Relaxed structures from a DFT study of Nb on Al's site at the coherent twin boundary on (111) in Al3Sc (Pm-3m); a mirror twin

They can include metastable forms, forms that only their symmetry keeps from distorting, and reference structures, such as a clean host or a free molecule. Many lattices were held, and may come from another functional. Learned potentials proposed many of the starting structures, and made any amorphous part.

A periodic cell with the fault and a point defect at one site (125 Al, 1 Nb and 42 Sc atoms), relaxed in r2SCAN:
168
Lattice="8.668 -5.0045 0 0 10.0089 0 0 0 32.944" pbc="T T T"
Sc 5.774 -3.332 1.219
Al 8.664 -3.334 1.226
Al 4.33 -0.832 1.226
Al 7.222 -0.832 1.224
Sc 2.883 1.67 1.219
Al 5.776 1.666 1.22
Al 1.442 4.172 1.221
Al 4.33 4.172 1.218
Al 7.224 4.174 1.22
Sc 0.001 6.672 1.211
Al 2.887 6.674 1.221
Al 1.442 9.175 1.224
Sc 8.667 -5.002 3.593
Al 7.226 -2.497 3.579
Al 2.886 -0.005 3.579
Sc 5.776 0 3.593
Al 1.452 2.504 3.593
Al 4.318 2.498 3.571
Al 7.239 2.493 3.553
Al 0.002 5.004 3.583
Sc 2.887 5.006 3.576
Al 5.774 5.02 3.571
Al 1.446 7.505 3.583
Al 4.336 7.499 3.593
Al 5.777 -1.678 5.926
Al 1.453 0.84 5.926
Al 4.341 0.835 5.937
Al 7.245 0.82 5.943
Sc 5.832 3.306 5.853
Al 1.465 5.827 5.943
Al 7.225 5.832 5.937
Al 0.023 8.329 5.943
Sc 2.893 -1.666 5.968
Sc 0 3.332 5.968
Al 2.93 3.36 5.993
Al 4.334 5.792 5.993
Sc 5.815 -3.281 8.291
Al 4.426 -0.785 8.291
Al 7.15 -0.763 8.291
Al 0.003 1.564 8.291
Sc 2.859 1.609 8.291
Al 5.784 1.652 8.291
Nb 4.443 4.108 8.291
Al 1.647 4.204 8.291
Al 7.24 4.173 8.291
Al 2.961 6.48 8.291
Sc 0.044 6.647 8.291
Al 1.346 9.203 8.291
Sc 2.893 -1.666 10.613
Al 4.341 0.835 10.644
Al 7.245 0.82 10.639
Sc 0 3.332 10.613
Al 2.93 3.36 10.589
Al 1.465 5.827 10.639
Al 4.334 5.792 10.589
Al 7.225 5.832 10.644
Al 0.023 8.329 10.639
Al 5.777 -1.678 10.656
Al 1.453 0.84 10.656
Sc 5.832 3.306 10.728
Sc 8.667 -5.002 12.989
Al 7.226 -2.497 13.003
Al 2.886 -0.005 13.003
Sc 5.776 0 12.989
Al 1.452 2.504 12.989
Al 4.318 2.498 13.011
Al 7.239 2.493 13.029
Al 0.002 5.004 12.999
Sc 2.887 5.006 13.005
Al 5.774 5.02 13.011
Al 1.446 7.505 12.999
Al 4.336 7.499 12.989
Sc 5.774 -3.332 15.363
Al 8.664 -3.334 15.356
Al 4.33 -0.832 15.356
Al 7.222 -0.832 15.357
Sc 2.883 1.67 15.363
Al 5.776 1.666 15.362
Al 1.442 4.172 15.361
Al 4.33 4.172 15.364
Al 7.224 4.174 15.362
Sc 0.001 6.672 15.37
Al 2.887 6.674 15.361
Al 1.442 9.175 15.357
Al 7.219 -4.168 17.717
Sc 2.883 -1.664 17.717
Al 5.773 -1.664 17.716
Sc 8.662 -1.665 17.717
Al 1.438 0.837 17.716
Al 4.33 0.837 17.717
Al 7.217 0.837 17.72
Al 2.884 3.342 17.716
Sc 5.774 3.339 17.717
Al 8.662 3.34 17.72
Al 1.441 5.841 17.719
Al 4.327 5.841 17.716
Sc 8.66 -4.999 20.082
Al 4.325 -2.497 20.074
Al 7.217 -2.497 20.075
Al 2.882 0.004 20.075
Sc 5.77 0.004 20.082
Al 8.66 0.004 20.075
Al 1.436 2.508 20.074
Al 4.328 2.508 20.075
Al 7.214 2.508 20.077
Sc 2.882 5.009 20.081
Al 5.771 5.007 20.075
Al 1.437 7.512 20.075
Sc 5.769 -3.331 22.44
Al 8.658 -3.33 22.423
Al 1.437 -0.829 22.423
Al 4.323 -0.829 22.423
Al 7.215 -0.829 22.423
Sc 2.88 1.674 22.44
Al 5.769 1.675 22.422
Sc 8.657 1.674 22.442
Al 1.434 4.175 22.422
Al 4.325 4.175 22.422
Al 7.213 4.175 22.422
Al 2.88 6.68 22.422
Al 7.288 -4.208 24.763
Sc 2.879 -1.663 24.763
Sc 8.658 -1.662 24.763
Al 5.769 -1.577 24.763
Al 1.361 0.797 24.763
Al 4.399 0.797 24.763
Al 7.139 0.797 24.763
Sc 5.767 3.343 24.763
Al 2.879 3.428 24.763
Al 8.658 3.428 24.763
Al 1.509 5.802 24.763
Al 4.249 5.802 24.763
Sc 5.769 -3.331 27.085
Al 8.658 -3.33 27.103
Al 1.437 -0.829 27.103
Al 4.323 -0.829 27.103
Al 7.215 -0.829 27.103
Sc 2.88 1.674 27.085
Al 5.769 1.675 27.103
Sc 8.657 1.674 27.084
Al 1.434 4.175 27.104
Al 4.325 4.175 27.104
Al 7.213 4.175 27.103
Al 2.88 6.68 27.104
Sc 8.66 -4.999 29.444
Sc 5.77 0.004 29.444
Al 7.214 2.508 29.449
Sc 2.882 5.009 29.445
Al 4.325 -2.497 29.451
Al 7.217 -2.497 29.451
Al 2.882 0.004 29.451
Al 8.66 0.004 29.45
Al 1.436 2.508 29.451
Al 4.328 2.508 29.451
Al 5.771 5.007 29.451
Al 1.437 7.512 29.45
Al 7.219 -4.168 31.809
Sc 2.883 -1.664 31.809
Al 5.773 -1.664 31.81
Sc 8.662 -1.665 31.809
Al 1.438 0.837 31.81
Al 4.33 0.837 31.809
Al 7.217 0.837 31.806
Al 2.884 3.342 31.81
Sc 5.774 3.339 31.809
Al 8.662 3.34 31.806
Al 1.441 5.841 31.807
Al 4.327 5.841 31.81

A periodic cell with the fault and a point defect at one site (125 Al, 1 Nb and 42 Sc atoms), relaxed in r2SCAN:
168
Lattice="8.668 -5.0045 0 0 10.0089 0 0 0 32.944" pbc="T T T"
Sc 5.786 -3.327 1.224
Al 1.461 -0.827 1.224
Al 4.334 -0.825 1.233
Al 7.228 -0.827 1.219
Al 0.014 1.679 1.224
Sc 2.903 1.676 1.212
Al 5.788 1.671 1.224
Al 1.452 4.166 1.233
Al 4.341 4.177 1.224
Al 7.224 4.171 1.214
Sc 0.012 6.674 1.224
Al 2.898 6.673 1.219
Sc 8.636 4.986 3.544
Al 4.334 -2.489 3.574
Al 7.23 -2.505 3.588
Al 2.868 0.037 3.643
Sc 5.796 -0.002 3.591
Al 1.466 2.465 3.643
Al 4.331 2.5 3.586
Al 7.221 2.497 3.593
Al 0.011 4.998 3.574
Sc 2.896 5.021 3.591
Al 5.773 5.005 3.593
Al 1.446 7.514 3.588
Al 5.773 -1.673 5.945
Al 4.256 0.84 5.928
Al 7.205 0.85 5.945
Al 2.855 3.266 5.928
Al 1.437 5.836 5.945
Al 4.338 5.815 5.945
Al 7.269 -4.183 5.958
Sc 8.629 -1.617 5.965
Nb 1.422 0.821 5.967
Sc 5.767 3.33 5.962
Sc 2.914 8.282 5.965
Al 0.012 8.387 5.958
Al 1.384 -0.787 8.263
Al 4.393 -0.794 8.305
Al 7.135 -0.811 8.311
Al 0.01 1.592 8.263
Al 5.77 1.582 8.287
Sc 8.649 1.641 8.297
Sc 2.902 1.675 8.339
Al 1.509 4.201 8.305
Al 4.255 4.206 8.287
Al 7.285 4.206 8.28
Al 2.866 6.585 8.311
Sc 5.745 6.67 8.297
Al 5.773 -1.68 10.644
Sc 8.665 -1.672 10.64
Al 7.216 0.83 10.643
Sc 5.766 3.329 10.637
Al 8.662 3.346 10.619
Al 1.432 5.84 10.644
Al 4.327 5.834 10.643
Al 7.229 5.828 10.619
Sc 2.884 8.34 10.64
Al 1.428 0.825 10.657
Al 4.329 0.828 10.655
Al 2.882 3.335 10.655
Al 7.218 -2.507 12.998
Al 2.882 -0.002 13.003
Sc 5.775 -0.005 12.992
Al 8.662 -0.002 13.001
Al 1.44 2.497 13.003
Al 4.33 2.5 13.004
Al 7.217 2.499 12.999
Sc 2.883 5.003 12.992
Al 5.773 5.001 12.999
Sc 8.657 4.998 12.989
Al 1.438 7.505 12.998
Al 4.329 7.503 13.001
Al 8.666 -3.338 15.357
Al 4.332 -0.835 15.357
Al 7.22 -0.835 15.357
Sc 2.888 1.667 15.361
Al 5.777 1.667 15.355
Sc 8.667 1.668 15.358
Al 1.443 4.169 15.357
Al 4.332 4.169 15.355
Al 7.221 4.169 15.357
Al 2.887 6.67 15.357
Sc 5.778 6.672 15.358
Al 1.442 9.174 15.357
Al 7.225 -4.172 17.713
Sc 2.89 -1.668 17.713
Al 5.779 -1.667 17.712
Al 1.444 0.834 17.714
Al 4.334 0.834 17.714
Al 7.223 0.833 17.712
Sc 0 3.337 17.713
Al 2.889 3.336 17.714
Sc 5.779 3.337 17.713
Al 1.446 5.838 17.712
Al 4.333 5.838 17.712
Al 0 8.343 17.713
Al 4.334 -2.5 20.07
Al 7.227 -2.5 20.07
Sc 0.002 0.001 20.077
Al 2.891 0 20.071
Sc 5.781 0.001 20.076
Al 1.445 2.504 20.071
Al 4.338 2.504 20.072
Al 7.224 2.505 20.071
Al 0.002 5.004 20.07
Sc 2.891 5.006 20.076
Al 5.781 5.004 20.071
Al 1.448 7.509 20.07
Sc 5.781 -3.335 22.436
Al 1.448 -0.833 22.418
Al 4.336 -0.833 22.418
Al 7.228 -0.834 22.418
Al 0.002 1.671 22.418
Sc 2.892 1.67 22.437
Al 5.782 1.671 22.418
Al 1.446 4.171 22.418
Al 4.338 4.172 22.418
Al 7.225 4.172 22.418
Sc 0.003 6.674 22.436
Al 2.892 6.676 22.418
Al 7.301 -4.211 24.759
Sc 2.893 -1.666 24.759
Al 5.783 -1.58 24.759
Al 1.373 0.793 24.759
Al 4.412 0.792 24.759
Al 7.152 0.793 24.759
Sc 0.004 3.338 24.759
Sc 5.781 3.338 24.759
Al 2.892 3.425 24.759
Al 1.523 5.798 24.759
Al 4.263 5.798 24.759
Al 0.003 8.429 24.759
Sc 5.783 -3.334 27.082
Al 1.45 -0.832 27.101
Al 4.337 -0.832 27.101
Al 7.229 -0.833 27.101
Al 0.004 1.671 27.101
Sc 2.893 1.67 27.081
Al 5.784 1.673 27.1
Al 1.448 4.172 27.101
Al 4.341 4.172 27.1
Al 7.227 4.172 27.1
Sc 0.004 6.675 27.082
Al 2.893 6.677 27.101
Sc 0.005 0.003 29.441
Sc 5.784 0.003 29.44
Al 4.341 2.506 29.45
Al 7.228 2.507 29.448
Sc 2.895 5.008 29.44
Al 5.785 5.006 29.448
Al 4.338 -2.499 29.45
Al 7.229 -2.498 29.45
Al 2.895 0.003 29.451
Al 1.45 2.506 29.451
Al 0.005 5.006 29.45
Al 1.451 7.51 29.45
Al 7.23 -4.166 31.808
Sc 2.898 -1.663 31.812
Al 5.786 -1.662 31.81
Al 1.454 0.839 31.805
Al 4.343 0.838 31.806
Al 7.229 0.838 31.808
Sc 0.009 3.341 31.812
Al 2.897 3.342 31.806
Sc 5.785 3.34 31.807
Al 1.453 5.841 31.81
Al 4.34 5.841 31.808
Al 0.007 8.344 31.808

A periodic cell with the fault and a point defect at one site (125 Al, 1 Nb and 42 Sc atoms), relaxed in r2SCAN:
168
Lattice="8.668 -5.0045 0 0 10.0089 0 0 0 32.944" pbc="T T T"
Sc 5.794 -3.313 1.221
Al 8.667 -3.333 1.239
Al 4.345 -0.819 1.234
Al 7.229 -0.813 1.219
Sc 2.864 1.653 1.183
Al 1.463 4.173 1.234
Al 7.227 4.172 1.232
Sc 0.028 6.674 1.221
Al 2.91 6.667 1.219
Al 1.447 9.172 1.239
Al 5.768 1.711 1.285
Al 4.366 4.14 1.285
Al 7.232 -2.522 3.595
Sc 5.809 -0.054 3.605
Sc 0.001 0.001 3.6
Al 8.667 0.002 3.597
Al 2.909 0.056 3.614
Al 1.503 2.491 3.614
Nb 4.333 2.502 3.593
Al 7.156 2.515 3.576
Al 5.756 4.94 3.576
Sc 2.858 5.058 3.605
Al 1.431 7.524 3.595
Al 4.335 7.505 3.597
Al 4.303 0.863 5.901
Al 2.899 3.295 5.901
Al 8.665 3.33 5.941
Al 7.216 5.839 5.941
Al 5.76 -1.664 5.967
Sc 8.641 -1.671 5.978
Al 1.435 0.828 5.953
Al 7.207 0.831 5.951
Sc 5.796 3.346 6.017
Al 1.438 5.82 5.967
Al 4.323 5.826 5.951
Sc 2.873 8.318 5.978
Al 8.65 -3.43 8.297
Al 4.396 -0.794 8.293
Al 7.137 -0.801 8.308
Al 5.757 1.57 8.298
Sc 2.866 1.655 8.311
Sc 8.651 1.658 8.295
Al 1.51 4.204 8.293
Al 4.238 4.201 8.298
Al 7.288 4.208 8.305
Al 2.874 6.581 8.308
Sc 5.761 6.663 8.295
Al 1.355 9.205 8.297
Al 5.77 -1.677 10.642
Sc 8.661 -1.675 10.626
Al 1.432 0.827 10.646
Al 4.325 0.826 10.64
Al 7.215 0.828 10.64
Al 2.878 3.332 10.64
Sc 5.767 3.33 10.624
Al 8.657 3.33 10.64
Al 1.432 5.835 10.642
Al 4.325 5.835 10.64
Al 7.212 5.833 10.64
Sc 2.88 8.338 10.626
Al 7.214 -2.508 12.991
Al 2.882 -0.003 12.993
Sc 5.773 -0.003 12.985
Al 8.661 -0.001 12.991
Al 1.439 2.498 12.993
Al 4.327 2.498 12.993
Al 7.216 2.499 12.992
Sc 2.884 5.001 12.985
Al 5.772 5 12.992
Sc 8.661 5.001 12.988
Al 1.435 7.501 12.991
Al 4.33 7.501 12.991
Al 5.774 1.667 15.35
Al 4.331 4.167 15.35
Al 8.665 -3.34 15.353
Al 4.332 -0.836 15.352
Al 7.218 -0.835 15.352
Sc 2.885 1.666 15.354
Sc 8.665 1.667 15.354
Al 1.442 4.169 15.352
Al 7.22 4.169 15.352
Al 2.886 6.669 15.352
Sc 5.776 6.671 15.354
Al 1.44 9.174 15.353
Al 5.777 -1.668 17.709
Sc 8.667 -1.668 17.707
Al 1.441 0.832 17.709
Al 4.333 0.833 17.71
Al 7.221 0.833 17.709
Al 2.887 3.336 17.71
Sc 5.777 3.335 17.707
Al 8.666 3.337 17.71
Al 1.444 5.837 17.709
Al 4.332 5.837 17.709
Al 7.223 5.837 17.71
Sc 2.889 8.34 17.707
Al 4.333 -2.501 20.068
Al 7.225 -2.501 20.068
Sc 0.001 0 20.075
Al 2.89 -0.001 20.068
Sc 5.779 0.001 20.074
Al 1.444 2.503 20.068
Al 4.336 2.503 20.068
Al 7.223 2.503 20.067
Al 0.001 5.003 20.068
Sc 2.89 5.004 20.074
Al 5.779 5.003 20.067
Al 1.446 7.508 20.068
Sc 5.781 -3.335 22.435
Al 1.448 -0.833 22.417
Al 4.335 -0.834 22.416
Al 7.227 -0.833 22.416
Al 0.003 1.671 22.417
Sc 2.891 1.669 22.434
Al 5.781 1.672 22.416
Al 1.446 4.171 22.416
Al 4.338 4.171 22.416
Al 7.225 4.171 22.417
Sc 0.002 6.674 22.435
Al 2.891 6.675 22.416
Al 7.304 -4.211 24.758
Sc 2.893 -1.667 24.758
Al 5.782 -1.579 24.758
Al 1.375 0.794 24.758
Al 4.412 0.794 24.758
Al 7.152 0.794 24.759
Sc 0.003 3.339 24.758
Sc 5.783 3.339 24.758
Al 2.894 3.424 24.758
Al 1.524 5.797 24.758
Al 4.264 5.797 24.759
Al 0.005 8.431 24.758
Sc 5.785 -3.333 27.078
Al 1.454 -0.83 27.099
Al 4.339 -0.831 27.101
Al 7.231 -0.831 27.102
Al 0.008 1.674 27.099
Sc 2.894 1.671 27.083
Al 5.785 1.675 27.102
Al 1.45 4.173 27.101
Al 4.343 4.173 27.102
Al 7.23 4.174 27.099
Sc 0.006 6.676 27.078
Al 2.896 6.678 27.102
Sc 0.009 0.005 29.437
Sc 5.791 0.008 29.445
Al 4.348 2.51 29.447
Al 7.234 2.509 29.447
Sc 2.903 5.011 29.445
Al 5.79 5.01 29.447
Al 4.345 -2.495 29.452
Al 7.235 -2.496 29.451
Al 2.899 0.003 29.452
Al 1.452 2.509 29.452
Al 0.011 5.01 29.452
Al 1.456 7.513 29.451
Al 7.24 -4.161 31.811
Sc 2.908 -1.662 31.819
Al 5.795 -1.661 31.805
Al 1.449 0.837 31.798
Al 4.359 0.845 31.811
Al 7.229 0.846 31.82
Sc 0.015 3.35 31.819
Sc 5.801 3.349 31.799
Al 2.911 3.352 31.811
Al 1.459 5.849 31.805
Al 4.347 5.838 31.82
Al 0.016 8.35 31.811

A periodic cell with the fault and a point defect at one site (125 Al, 1 Nb and 42 Sc atoms), relaxed in r2SCAN:
168
Lattice="8.668 -5.0045 0 0 10.0089 0 0 0 32.944" pbc="T T T"
Al 8.646 -3.396 1.212
Sc 5.75 -3.284 1.231
Al 4.326 -0.813 1.234
Al 7.222 -0.833 1.233
Sc 2.891 1.669 1.232
Al 1.459 4.153 1.234
Nb 7.224 4.171 1.233
Sc 0.031 6.621 1.231
Al 2.89 6.671 1.233
Al 1.382 9.186 1.212
Al 5.802 1.731 1.257
Al 4.4 4.159 1.257
Al 7.19 2.532 3.545
Al 5.788 4.96 3.545
Al 7.212 -2.517 3.596
Sc 0.024 0.014 3.649
Al 2.888 -0.003 3.591
Sc 5.762 -0.023 3.613
Al 8.646 0.005 3.61
Al 1.441 2.502 3.591
Al 4.329 2.5 3.599
Sc 2.861 5.002 3.613
Al 1.426 7.505 3.596
Al 4.327 7.485 3.61
Al 7.209 0.835 5.947
Al 4.328 5.826 5.947
Al 5.761 -1.678 5.96
Sc 8.647 -1.677 5.967
Al 1.436 0.829 5.968
Al 4.315 0.824 5.956
Al 2.871 3.325 5.956
Sc 5.756 3.323 5.986
Al 8.644 3.321 5.953
Al 1.427 5.828 5.96
Al 7.198 5.825 5.953
Sc 2.871 8.327 5.967
Al 8.654 -3.43 8.299
Al 4.393 -0.801 8.298
Al 7.137 -0.8 8.297
Al 5.763 1.575 8.302
Sc 2.875 1.66 8.308
Sc 8.651 1.661 8.298
Al 1.503 4.205 8.298
Al 4.246 4.204 8.302
Al 7.282 4.204 8.303
Al 2.875 6.581 8.297
Sc 5.764 6.661 8.298
Al 1.357 9.21 8.299
Al 5.768 -1.674 10.64
Sc 8.657 -1.676 10.625
Al 1.436 0.829 10.645
Al 4.324 0.828 10.643
Al 7.213 0.827 10.642
Al 2.879 3.33 10.643
Sc 5.768 3.33 10.627
Al 8.657 3.33 10.642
Al 1.435 5.832 10.64
Al 4.323 5.833 10.642
Al 7.212 5.832 10.642
Sc 2.878 8.335 10.625
Al 7.214 -2.508 12.992
Al 2.882 -0.002 12.992
Sc 5.772 -0.005 12.985
Al 8.661 -0.002 12.991
Al 1.439 2.497 12.992
Al 4.325 2.497 12.991
Al 7.217 2.497 12.992
Sc 2.882 5.001 12.985
Al 5.771 5.001 12.992
Sc 8.66 5 12.986
Al 1.436 7.502 12.992
Al 4.329 7.502 12.991
Al 8.664 -3.34 15.349
Al 7.219 -0.836 15.349
Al 7.221 4.169 15.35
Al 2.885 6.67 15.349
Al 1.44 9.173 15.349
Al 4.332 -0.835 15.35
Sc 2.885 1.666 15.353
Al 5.775 1.665 15.35
Sc 8.664 1.666 15.353
Al 1.442 4.169 15.35
Al 4.329 4.169 15.35
Sc 5.775 6.671 15.353
Al 7.224 -4.171 17.708
Sc 2.889 -1.668 17.704
Al 5.778 -1.667 17.708
Al 1.444 0.834 17.708
Al 4.335 0.833 17.708
Al 7.222 0.833 17.708
Sc 0 3.336 17.704
Al 2.889 3.338 17.708
Sc 5.778 3.336 17.706
Al 1.445 5.838 17.708
Al 4.332 5.838 17.708
Al 0 8.342 17.708
Al 4.336 -2.5 20.065
Al 7.228 -2.5 20.065
Sc 0.003 0.002 20.073
Al 2.893 0 20.065
Sc 5.782 0.001 20.073
Al 1.447 2.505 20.065
Al 4.338 2.505 20.067
Al 7.225 2.505 20.066
Al 0.003 5.005 20.065
Sc 2.892 5.007 20.073
Al 5.782 5.004 20.066
Al 1.449 7.509 20.065
Sc 5.785 -3.332 22.433
Al 1.452 -0.831 22.414
Al 4.339 -0.831 22.413
Al 7.231 -0.83 22.414
Al 0.007 1.673 22.414
Sc 2.896 1.672 22.431
Al 5.785 1.673 22.415
Al 1.45 4.174 22.413
Al 4.342 4.173 22.415
Al 7.228 4.173 22.415
Sc 0.007 6.676 22.433
Al 2.896 6.677 22.414
Al 7.308 -4.207 24.758
Sc 2.9 -1.662 24.753
Al 5.789 -1.577 24.758
Al 1.381 0.797 24.755
Al 4.419 0.797 24.756
Al 7.16 0.797 24.758
Sc 0.01 3.342 24.753
Sc 5.788 3.342 24.755
Al 2.9 3.428 24.756
Al 1.528 5.802 24.758
Al 4.27 5.802 24.758
Al 0.011 8.433 24.758
Sc 5.796 -3.327 27.082
Al 1.461 -0.827 27.097
Al 4.346 -0.828 27.099
Al 7.24 -0.828 27.101
Al 0.015 1.679 27.097
Sc 2.902 1.676 27.075
Al 5.792 1.675 27.099
Al 1.456 4.178 27.099
Al 4.347 4.179 27.099
Al 7.238 4.179 27.095
Sc 0.017 6.683 27.082
Al 2.903 6.684 27.101
Al 4.349 -2.49 29.444
Sc 0.023 0.013 29.431
Sc 5.799 0.008 29.446
Al 4.342 2.507 29.438
Al 0.018 5.011 29.444
Sc 2.906 5.018 29.446
Al 7.239 -2.501 29.458
Al 2.907 0.008 29.45
Al 1.461 2.514 29.45
Al 7.25 2.514 29.451
Al 5.802 5.021 29.451
Al 1.453 7.52 29.458
Sc 2.918 -1.665 31.808
Al 5.802 -1.67 31.801
Al 1.45 0.837 31.815
Al 4.34 0.834 31.821
Al 7.233 0.849 31.816
Al 2.892 3.341 31.821
Sc 5.758 3.324 31.771
Sc 0.017 3.359 31.808
Al 4.352 5.84 31.816
Al 1.455 5.859 31.801
Al 8.66 3.377 31.867
Al 7.255 5.811 31.867
